Relaxed point defects in PtGe2 (Cmce)

Each is one defect in a periodic cell, named by the atoms that it adds and removes. Nearby atoms may have rearranged, and its site needn't be the most stable one. Unless it was free, the lattice is the bulk crystal's, which may come from another functional.

P in place of one Pt atom (Ge48PPt23), relaxed in r2SCAN:
72
Lattice="11.605 0 0 -5.8025 9.024 6.0026 0 18.0479 24.0104" pbc="T T T"
P 2.056 0.001 0
Pt 10.233 0.002 0.002
Ge 8.726 1.538 1.488
Ge 3.074 1.562 1.583
Ge 5.838 2.153 2.127
Pt 1.38 2.918 2.97
Pt 10.189 3.016 3.025
Ge 5.771 3.944 3.92
Ge 2.873 4.463 4.488
Ge 8.676 4.5 4.507
Ge -0.007 3.876 5.101
Ge 5.749 6.961 5.082
Pt -1.361 5.981 6.011
Pt 1.416 6.008 6.002
Ge 0.051 8.12 6.897
Ge 2.91 7.546 7.504
Ge 8.856 7.475 7.553
Ge 5.706 8.101 8.097
Pt 1.401 9.044 8.98
Pt -1.369 8.987 9.087
Ge 5.739 9.886 9.879
Ge -2.921 10.488 10.528
Ge 2.875 10.525 10.513
Ge 0.014 9.92 11.124
Pt 4.363 9.026 12.007
Pt 7.147 9.026 12.006
Pt -1.422 12.01 12.018
Pt 1.355 12.052 12.007
Ge 5.776 11.121 12.908
Ge -0.065 14.182 12.868
Ge 2.867 10.541 13.508
Ge 8.659 10.55 13.491
Ge -2.923 13.53 13.54
Ge 2.872 13.55 13.486
Ge 0.013 11.17 14.113
Ge 5.81 14.107 14.122
Pt 1.37 15.096 14.928
Pt 4.378 12.046 14.977
Pt -1.425 15.03 15.039
Pt 7.173 11.979 15.089
Ge 0.008 12.969 15.894
Ge 5.815 15.906 15.903
Ge 2.879 13.546 16.476
Ge 8.674 13.527 16.53
Ge -2.936 16.535 16.508
Ge 2.856 16.527 16.524
Ge 5.737 12.894 17.148
Ge -0.027 15.955 17.108
Pt 7.157 15.024 18.01
Pt 4.38 15.066 17.997
Ge 5.817 17.156 18.891
Ge 2.881 16.587 19.487
Ge 8.677 16.551 19.503
Ge -0.063 17.189 20.137
Pt 4.434 18.089 20.927
Pt 7.203 18.033 21.037
Ge -0.096 18.974 21.92
Ge -2.892 19.531 22.513
Ge 3.055 19.6 22.461
Ge 5.855 18.956 23.119
Pt 4.442 21.095 24.004
Pt 7.218 21.068 24.014
Ge -0.054 20.115 24.934
Ge 5.795 23.199 24.914
Ge -2.93 22.613 25.528
Ge 2.873 22.576 25.509
Ge -0.032 23.132 26.095
Pt 4.386 24.059 26.99
Pt -4.423 24.158 27.045
Ge 0.036 24.923 27.888
Ge -2.728 25.514 28.431
Ge 2.923 25.537 28.528

P in place of one Ge atom (Ge47PPt24), relaxed in r2SCAN:
72
Lattice="11.605 0 0 -5.8025 9.024 6.0026 0 18.0479 24.0104" pbc="T T T"
Ge 2.99 1.522 1.485
Ge 8.794 1.544 1.545
Ge 5.876 2.113 2.116
Pt 1.344 2.999 2.819
Pt 10.173 3.056 3.167
Ge 5.783 3.901 3.894
Ge 2.833 4.448 4.446
Ge 8.645 4.541 4.555
Ge -0.029 3.922 5.142
Ge 5.791 6.919 5.106
Pt -1.412 6.029 6.035
Pt 1.377 6.019 5.974
Pt 4.423 8.994 6.004
Ge 0.005 8.13 6.908
Ge 2.889 7.541 7.502
Ge 8.67 7.575 7.505
Ge 5.788 8.133 8.112
Pt -1.373 9.001 9.032
Pt 1.403 9.035 9.009
Ge 5.783 9.94 9.893
Ge -2.94 10.511 10.444
Ge 2.867 10.512 10.558
Ge -0.01 9.912 11.118
Pt 7.192 9.024 11.985
Pt -1.417 12.024 11.964
Pt 1.367 12.055 12.046
Ge 5.823 11.137 12.899
Ge -0.014 14.158 12.902
Ge 8.719 10.534 13.469
Ge 2.909 10.562 13.536
Ge -2.899 13.562 13.468
Ge 2.91 13.553 13.551
Ge 0.005 11.137 14.116
Ge 5.792 14.137 14.118
Pt 7.212 12.027 14.955
Pt -1.391 15.031 15
Pt 1.391 15.045 15.015
Pt 4.426 12.018 15.071
Ge 0.012 12.924 15.899
Ge 5.809 15.924 15.91
Ge 2.905 13.517 16.533
Ge 8.705 13.518 16.483
Ge -2.887 16.536 16.504
Ge 2.926 16.503 16.523
Ge -0.003 15.939 17.107
Pt 4.428 14.986 18.044
Pt 7.205 15.054 17.997
Pt -1.394 18.049 18.034
Ge 5.821 17.145 18.904
Ge 2.904 16.556 19.505
Ge 8.699 16.566 19.518
Ge -0.001 17.148 20.104
Pt 4.422 18.039 20.994
Pt 7.2 18.05 21.023
Ge -0.003 18.94 21.876
Ge 2.935 19.564 22.451
Ge -2.895 19.518 22.552
Ge 5.822 18.94 23.129
Ge 0.061 21.892 23.155
Pt 1.401 18.164 23.969
Pt 4.427 21.056 23.98
Pt 7.218 21.054 24.035
P 0.185 20.149 24.811
Ge 5.808 23.173 24.905
Ge 2.92 22.596 25.462
Ge -2.902 22.56 25.568
Ge -0.038 23.161 26.134
Pt -4.423 24.093 27.021
Pt 4.4 24.05 27.018
Ge -0.015 24.963 27.904
Ge 2.906 25.54 28.513
Ge -2.912 25.582 28.531
